Relaxed structures: Im-3 CoSb3(110) on Fd-3m C(110)

1 cell of CoSb3(110) on 6 of C(110), with [1-1-1] along [1-1-4]; the film is strained by −3.4% and −3.4% in the plane and +2.4% along its normal. The learned potential PET-MAD placed the film on the substrate, for up to three pairs of terminations. DFT then relaxed up to 6 Å on each side of the interface, with the rest of the substrate held and the rest of the film rigid, and the same atoms of each slab alone.

The interface (132 C, 16 Co, 12 H and 48 Sb atoms), relaxed in r2SCAN+rVV10:
208
Lattice="2.5165 7.1176 0 -7.5494 0 0 0 0 53.76" pbc="T T F"
H -5.034 1.197 6.886
H -2.518 1.197 6.886
H -0.001 1.197 6.886
H -6.292 3.25 6.886
H -3.775 3.25 6.886
H -1.259 3.25 6.886
H -5.034 4.755 6.886
H -2.518 4.755 6.886
H -0.001 4.755 6.886
H -3.775 6.809 6.886
H -1.259 6.809 6.886
H 1.258 6.809 6.886
C -5.033 1.797 7.797
C -2.517 1.797 7.797
C 0 1.797 7.797
C -6.291 2.65 7.797
C -3.775 2.65 7.797
C -1.258 2.65 7.797
C -5.033 5.356 7.797
C -2.517 5.356 7.797
C 0 5.356 7.797
C -3.775 6.209 7.797
C -1.258 6.209 7.797
C 1.258 6.209 7.797
C -6.292 0.003 9.025
C -3.775 0.003 9.025
C -1.259 0.003 9.025
C -5.033 0.886 9.026
C -2.517 0.886 9.026
C 0 0.886 9.026
C -3.775 3.561 9.025
C -1.259 3.561 9.025
C 1.258 3.561 9.025
C -5.033 4.444 9.026
C -2.517 4.444 9.026
C 0 4.444 9.026
C -5.033 1.778 10.282
C -2.516 1.778 10.282
C 0 1.778 10.282
C -6.292 2.669 10.281
C -3.775 2.669 10.281
C -1.259 2.669 10.281
C -5.033 5.337 10.282
C -2.516 5.337 10.282
C 0 5.337 10.282
C -3.775 6.228 10.281
C -1.259 6.228 10.281
C 1.258 6.228 10.281
C -6.291 0 11.536
C -3.775 0 11.536
C -1.258 0 11.536
C -5.033 0.89 11.536
C -2.516 0.89 11.536
C 0 0.89 11.536
C -3.775 3.559 11.536
C -1.258 3.559 11.536
C 1.258 3.559 11.536
C -5.033 4.449 11.536
C -2.517 4.449 11.536
C 0 4.449 11.536
C -5.033 1.779 12.794
C -2.517 1.779 12.794
C 0 1.779 12.794
C -6.291 2.669 12.794
C -3.775 2.669 12.794
C -1.258 2.669 12.794
C -5.033 5.338 12.794
C -2.516 5.338 12.794
C 0 5.338 12.794
C -3.775 6.228 12.794
C -1.258 6.228 12.794
C 1.258 6.228 12.794
C -6.291 0 14.053
C -3.775 0 14.053
C -1.258 0 14.053
C -5.033 0.89 14.053
C -2.516 0.89 14.053
C 0 0.89 14.053
C -3.775 3.559 14.053
C -1.258 3.559 14.053
C 1.258 3.559 14.053
C -5.033 4.449 14.053
C -2.517 4.449 14.053
C 0 4.449 14.053
C -5.033 1.779 15.311
C -2.517 1.779 15.311
C 0 1.779 15.311
C -6.291 2.669 15.311
C -3.775 2.669 15.311
C -1.258 2.669 15.311
C -5.033 5.338 15.311
C -2.516 5.338 15.311
C 0 5.338 15.311
C -3.775 6.228 15.311
C -1.258 6.228 15.311
C 1.258 6.228 15.311
C -6.291 0 16.569
C -3.775 0 16.569
C -1.258 0 16.569
C -5.033 0.89 16.569
C -2.516 0.89 16.569
C 0 0.89 16.569
C -3.775 3.559 16.569
C -1.258 3.559 16.569
C 1.258 3.559 16.569
C -5.033 4.449 16.569
C -2.517 4.449 16.569
C 0 4.449 16.569
C -5.034 1.782 17.834
C -2.519 1.778 17.834
C 0.004 1.773 17.826
C -6.292 2.67 17.842
C -3.782 2.665 17.821
C -1.25 2.663 17.811
C -5.038 5.343 17.84
C -2.518 5.342 17.808
C 0.008 5.347 17.831
C -3.773 6.229 17.827
C -1.261 6.228 17.823
C 1.259 6.228 17.83
C -1.25 3.588 19.033
C -2.513 4.432 19.027
C -6.27 0.002 19.104
C -2.525 0.833 19.129
C -5.036 0.908 19.106
C -0.004 0.871 19.096
C -3.783 3.581 19.06
C 1.248 3.569 19.127
C -5.027 4.447 19.131
C 0.008 4.47 19.092
C -1.27 7.104 19.106
C 1.264 7.112 19.106
C -2.544 1.904 20.21
C -1.317 2.657 20.203
C -0.061 1.787 20.303
C -3.752 2.68 20.27
C -2.49 5.229 20.293
C -3.698 6.149 20.306
C -1.275 6.154 20.333
C 1.308 6.216 20.348
C -5.035 1.852 20.396
C -6.372 2.65 20.396
C -4.989 5.395 20.37
C 0.035 5.41 20.381
Co -2.488 3.557 21.582
Sb -4.853 0.205 21.881
Sb 0.025 3.954 21.994
Sb -0.586 0.435 22.132
Sb -4.5 4.681 22.732
Sb -2.619 2.148 23.494
Co -4.214 0.506 24.322
Sb -6.391 1.607 24.289
Co 1.003 4.028 24.252
Sb 0.333 6.322 24.485
Sb -2.928 5.704 25.303
Sb -1.135 3.53 25.514
Sb -0.459 0.39 26.453
Sb -3.786 1.605 26.542
Sb -5.406 3.984 26.493
Co -1.604 2.244 27.578
Co -4.122 5.802 27.576
Sb -5.314 0.497 28.633
Sb 0.543 2.896 28.632
Sb -2.819 4.056 28.709
Sb -1.98 1.019 29.743
Sb -5.391 5.856 29.747
Co -4.121 0.462 30.842
Co 0.912 4.021 30.842
Sb -1.255 5.157 30.792
Sb -4.471 2.885 30.892
Sb -0.337 2.186 31.931
Sb -3.745 7.025 31.938
Sb -2.926 0.425 33.049
Sb -2.909 3.989 32.973
Sb 1.284 5.144 33.053
Co -1.606 2.243 34.104
Co -4.12 5.802 34.106
Sb -0.303 0.497 35.237
Sb -0.281 4.056 35.162
Sb -1.973 6.455 35.16
Sb -2.874 2.297 36.275
Sb -4.496 4.577 36.271
Sb -6.288 1.598 37.321
Co -4.121 0.463 37.371
Co 0.912 4.021 37.37
Sb 0.562 6.444 37.42
Sb -1.228 3.466 38.467
Sb -2.854 5.745 38.459
Sb -0.392 0.431 39.501
Sb -3.748 1.585 39.581
Sb -5.442 3.984 39.578
Co -1.604 2.244 40.634
Co -4.122 5.802 40.633
Sb -5.316 0.501 41.693
Sb 0.547 2.882 41.707
Sb -2.811 4.058 41.788
Sb -2.002 0.984 42.736
Sb -5.398 5.811 42.807
Co -4.098 0.49 43.902
Co 0.903 3.994 43.931
Sb -1.233 5.193 43.881
Sb -4.412 2.934 44.059
Sb -0.483 2.109 44.913
Sb -3.738 7.035 44.941
Sb -2.847 0.497 46.103
Sb -2.772 4.061 46.156
Sb 1.148 5.1 46.195
Co -4.223 5.813 46.909

The strained slab of Im-3 CoSb3(110) alone (16 Co and 48 Sb atoms), relaxed in r2SCAN+rVV10:
64
Lattice="2.5165 7.1176 0 -7.5494 0 0 0 0 38.4" pbc="T T F"
Co -2.673 4.121 6.645
Sb -0.169 4.135 6.841
Sb -1.822 6.471 6.843
Sb -0.5 0.32 6.979
Sb -2.676 2.143 8.061
Sb -4.538 4.775 8.061
Sb -6.353 1.517 8.982
Co -4.166 0.434 9.14
Co 0.903 3.94 9.14
Sb 0.444 6.324 9.252
Sb -1.232 3.395 10.249
Sb -2.874 5.72 10.248
Sb -0.401 0.387 11.26
Sb -3.792 1.56 11.362
Sb -5.458 3.917 11.36
Co -1.619 2.194 12.414
Co -4.138 5.752 12.412
Sb -5.329 0.447 13.47
Sb 0.528 2.847 13.468
Sb -2.835 4.007 13.545
Sb -1.996 0.969 14.579
Sb -5.406 5.807 14.583
Sb -1.271 5.107 15.629
Co -4.136 0.412 15.678
Sb -4.487 2.836 15.728
Co 0.896 3.972 15.679
Sb -0.353 2.137 16.767
Sb -3.76 6.975 16.775
Sb -2.924 3.94 17.81
Sb -2.941 0.376 17.886
Sb 1.269 5.094 17.889
Co -1.621 2.193 18.941
Co -4.136 5.753 18.942
Sb -0.296 4.006 19.998
Sb -1.989 6.406 19.996
Sb -0.319 0.448 20.073
Sb -2.89 2.248 21.111
Sb -4.512 4.528 21.108
Co -4.137 0.413 22.207
Sb -6.304 1.548 22.157
Co 0.896 3.971 22.206
Sb 0.546 6.395 22.256
Sb -1.244 3.416 23.303
Sb -2.869 5.696 23.296
Sb -0.408 0.381 24.338
Sb -3.764 1.535 24.418
Sb -5.458 3.935 24.414
Co -1.619 2.194 25.471
Co -4.138 5.752 25.469
Sb -5.332 0.451 26.53
Sb 0.531 2.832 26.543
Sb -2.827 4.008 26.624
Sb -2.018 0.934 27.573
Sb -5.414 5.762 27.644
Co -4.113 0.44 28.739
Sb -1.248 5.143 28.717
Co 0.888 3.944 28.768
Sb -4.428 2.885 28.895
Sb -0.498 2.059 29.75
Sb -3.753 6.985 29.777
Sb -2.863 0.447 30.939
Sb -2.787 4.011 30.992
Sb 1.132 5.051 31.031
Co -4.239 5.763 31.745

The interface (132 C, 16 Co, 12 H and 48 Sb atoms), relaxed in r2SCAN+rVV10:
208
Lattice="2.5165 7.1176 0 -7.5494 0 0 0 0 53.76" pbc="T T F"
H -5.034 1.197 6.665
H -2.518 1.197 6.665
H -0.001 1.197 6.665
H -6.292 3.25 6.665
H -3.775 3.25 6.665
H -1.259 3.25 6.665
H -5.034 4.755 6.665
H -2.518 4.755 6.665
H -0.001 4.755 6.665
H -3.775 6.809 6.665
H -1.259 6.809 6.665
H 1.258 6.809 6.665
C -5.033 1.797 7.576
C -2.517 1.797 7.576
C 0 1.797 7.576
C -6.291 2.65 7.576
C -3.775 2.65 7.576
C -1.258 2.65 7.576
C -5.033 5.356 7.576
C -2.517 5.356 7.576
C 0 5.356 7.576
C -3.775 6.209 7.576
C -1.258 6.209 7.576
C 1.258 6.209 7.576
C -6.292 0.003 8.804
C -3.775 0.003 8.804
C -1.259 0.003 8.804
C -5.033 0.886 8.805
C -2.517 0.886 8.805
C 0 0.886 8.805
C -3.775 3.561 8.804
C -1.259 3.561 8.804
C 1.258 3.561 8.804
C -5.033 4.444 8.805
C -2.517 4.444 8.805
C 0 4.444 8.805
C -5.033 1.778 10.061
C -2.516 1.778 10.061
C 0 1.778 10.061
C -6.292 2.669 10.06
C -3.775 2.669 10.06
C -1.259 2.669 10.06
C -5.033 5.337 10.061
C -2.516 5.337 10.061
C 0 5.337 10.061
C -3.775 6.228 10.06
C -1.259 6.228 10.06
C 1.258 6.228 10.06
C -6.291 0 11.315
C -3.775 0 11.315
C -1.258 0 11.315
C -5.033 0.89 11.315
C -2.516 0.89 11.315
C 0 0.89 11.315
C -3.775 3.559 11.315
C -1.258 3.559 11.315
C 1.258 3.559 11.315
C -5.033 4.449 11.315
C -2.517 4.449 11.315
C 0 4.449 11.315
C -5.033 1.779 12.573
C -2.517 1.779 12.573
C 0 1.779 12.573
C -6.291 2.669 12.573
C -3.775 2.669 12.573
C -1.258 2.669 12.573
C -5.033 5.338 12.573
C -2.516 5.338 12.573
C 0 5.338 12.573
C -3.775 6.228 12.573
C -1.258 6.228 12.573
C 1.258 6.228 12.573
C -6.291 0 13.831
C -3.775 0 13.831
C -1.258 0 13.831
C -5.033 0.89 13.831
C -2.516 0.89 13.831
C 0 0.89 13.831
C -3.775 3.559 13.831
C -1.258 3.559 13.831
C 1.258 3.559 13.831
C -5.033 4.449 13.831
C -2.517 4.449 13.831
C 0 4.449 13.831
C -5.033 1.779 15.09
C -2.517 1.779 15.09
C 0 1.779 15.09
C -6.291 2.669 15.09
C -3.775 2.669 15.09
C -1.258 2.669 15.09
C -5.033 5.338 15.09
C -2.516 5.338 15.09
C 0 5.338 15.09
C -3.775 6.228 15.09
C -1.258 6.228 15.09
C 1.258 6.228 15.09
C -6.291 0 16.348
C -3.775 0 16.348
C -1.258 0 16.348
C -5.033 0.89 16.348
C -2.516 0.89 16.348
C 0 0.89 16.348
C -3.775 3.559 16.348
C -1.258 3.559 16.348
C 1.258 3.559 16.348
C -5.033 4.449 16.348
C -2.517 4.449 16.348
C 0 4.449 16.348
C -5.033 1.783 17.619
C -2.518 1.775 17.6
C 0.007 1.78 17.602
C -6.29 2.674 17.621
C -3.78 2.663 17.607
C -1.249 2.667 17.585
C -5.03 5.338 17.614
C -2.521 5.34 17.594
C 0.005 5.342 17.614
C -3.773 6.231 17.612
C -1.262 6.226 17.608
C 1.263 6.219 17.601
C -1.261 3.585 18.814
C -2.517 4.429 18.816
C 1.262 7.112 18.837
C -6.276 0.02 18.888
C -5.028 0.911 18.894
C -2.514 0.854 18.855
C -0.007 0.883 18.866
C -3.762 3.539 18.875
C 1.251 3.568 18.917
C -5.018 4.422 18.93
C 0.001 4.466 18.887
C -1.268 7.112 18.89
C -1.314 2.699 19.999
C -2.485 1.78 20.06
C -0.059 1.837 20.072
C -2.494 5.244 20.073
C -4.995 5.439 20.061
C -3.725 6.146 20.106
C -1.293 6.177 20.14
C 1.294 6.218 20.112
C -5.026 1.855 20.207
C -6.341 2.638 20.17
C -3.711 2.652 20.154
C 0.018 5.403 20.156
Co -2.405 3.699 21.395
Sb -1.219 0.662 21.64
Sb -5.092 0.229 21.726
Sb 0.109 3.952 21.9
Sb -4.529 5.028 23.192
Sb -2.969 2.641 23.549
Sb -0.202 6.33 23.649
Co 0.9 4.383 24.455
Co -4.201 0.789 24.569
Sb -1.283 3.681 25.538
Sb -3.059 6.058 25.503
Sb -5.535 2.538 25.592
Sb -2.937 0.708 26.698
Sb 1.225 5.54 26.674
Sb 0.485 1.405 27.706
Co -1.683 2.542 27.755
Sb -3.851 3.681 27.805
Co -4.2 6.102 27.756
Sb -2.054 6.668 28.844
Sb -0.447 4.375 28.852
Sb -5.413 2.575 29.886
Sb -2.047 1.403 29.962
Sb -5.382 6.124 29.966
Co -4.201 0.765 31.017
Co 0.831 4.322 31.019
Sb -6.351 0.12 32.075
Sb -0.5 2.515 32.073
Sb -0.473 6.072 32.15
Sb -3.829 1.979 33.188
Sb -5.438 4.268 33.184
Sb -2.032 4.964 34.234
Sb -1.335 0.122 34.333
Co -1.684 2.543 34.284
Co -4.2 6.101 34.283
Sb -5.479 0.817 35.38
Sb 0.463 3.109 35.372
Sb -0.38 6.134 36.415
Sb -2.866 2.565 36.495
Sb -4.564 4.962 36.491
Co -4.202 0.763 37.547
Co 0.832 4.323 37.546
Sb -1.318 3.679 38.603
Sb -3.017 6.074 38.602
Sb -5.506 2.513 38.678
Sb -2.922 0.709 39.713
Sb 1.204 5.538 39.716
Sb 0.485 1.405 40.762
Co -1.683 2.542 40.811
Co -4.2 6.102 40.812
Sb -3.851 3.681 40.861
Sb -0.437 4.38 41.888
Sb -2.048 6.668 41.88
Sb -5.431 2.561 42.95
Sb -2.015 1.39 43.016
Sb -5.36 6.13 43.051
Co 0.818 4.318 44.049
Co -4.182 0.758 44.051
Sb -6.304 0.186 45.202
Sb -0.559 2.545 45.194
Sb -0.687 5.912 45.16
Sb -3.6 1.954 46.222
Sb -5.385 4.189 46.161
Co -4.18 5.982 47.151
Sb -2.141 4.778 47.283

The strained slab of Im-3 CoSb3(110) alone (16 Co and 48 Sb atoms), relaxed in r2SCAN+rVV10:
64
Lattice="2.5165 7.1176 0 -7.5494 0 0 0 0 40.32" pbc="T T F"
Sb -0.957 0.437 7.348
Sb -5.563 0.087 7.904
Sb -0.307 3.33 7.905
Co -2.407 4.751 8.246
Sb -3.009 2.404 8.913
Sb -4.821 4.965 8.914
Sb -0.408 6.163 9.048
Co -4.388 0.704 10.132
Co 0.667 4.23 10.133
Sb -1.518 3.571 11.125
Sb -3.222 5.98 11.125
Sb -5.665 2.446 11.219
Sb -3.113 0.634 12.284
Sb 1.024 5.453 12.289
Sb 0.303 1.326 13.315
Co -1.865 2.463 13.365
Sb -4.033 3.601 13.415
Co -4.382 6.022 13.365
Sb -0.628 4.296 14.461
Sb -2.235 6.588 14.454
Sb -5.595 2.496 15.496
Sb -2.229 1.324 15.572
Sb 1.985 6.045 15.576
Co -4.383 0.685 16.627
Co 0.649 4.242 16.629
Sb -6.533 0.041 17.685
Sb -0.682 2.436 17.683
Sb -0.654 5.993 17.76
Sb -4.011 1.9 18.798
Sb -5.62 4.189 18.794
Sb -2.214 4.885 19.844
Sb -1.516 0.043 19.943
Co -1.865 2.463 19.894
Co -4.381 6.022 19.893
Sb -5.661 0.737 20.99
Sb 0.281 3.029 20.982
Sb -0.562 6.055 22.025
Sb -3.048 2.486 22.104
Sb -4.745 4.883 22.101
Co -4.384 0.684 23.157
Co 0.65 4.244 23.156
Sb -1.5 3.599 24.213
Sb -3.198 5.995 24.211
Sb -5.687 2.434 24.288
Sb -3.103 0.63 25.323
Sb 1.022 5.458 25.326
Sb 0.303 1.326 26.372
Co -1.865 2.463 26.421
Co -4.382 6.022 26.422
Sb -4.033 3.601 26.471
Sb -0.619 4.301 27.498
Sb -2.23 6.589 27.49
Sb -2.197 1.31 28.626
Sb -5.613 2.482 28.56
Sb 2.008 6.05 28.66
Co -4.364 0.679 29.661
Co 0.637 4.239 29.659
Sb -6.486 0.107 30.812
Sb -0.74 2.466 30.804
Sb -0.868 5.833 30.77
Sb -3.782 1.874 31.832
Sb -5.567 4.11 31.771
Co -4.362 5.903 32.761
Sb -2.323 4.699 32.893
